Relaxed crystal structures

MnCoB2 (Pmn21), relaxed in r2SCAN:
{"group": "Pmn2_1", "cell": {"a": 2.995, "b": 5.328, "c": 4.017}, "sites": [["Mn", "2a", 0, 0.9298, 0.125], ["Co", "2a", 0, 0.4232, 0.3823], ["B", "2a", 0, 0.7732, 0.6235], ["B", "2a", 0, 0.295, 0.8875]]}

MnCo2B (Cmcm), relaxed in r2SCAN:
{"group": "Cmcm", "cell": {"a": 2.844, "b": 8.451, "c": 6.508}, "sites": [["Mn", "4c", 0, 0.4446, 0.25], ["Co", "8f", 0, 0.146, 0.0545], ["B", "4c", 0, 0.7344, 0.25]]}

Mn3Co5B2 (P4/mbm), relaxed in r2SCAN:
{"group": "P4/mbm", "cell": {"a": 8.509, "c": 2.831}, "sites": [["Mn", "2a", 0, 0, 0], ["Mn", "4g", 0.3196, 0.8196, 0], ["Co", "2c", 0, 0.5, 0.5], ["Co", "8j", 0.2211, 0.0646, 0.5], ["B", "4g", 0.1255, 0.6255, 0]]}
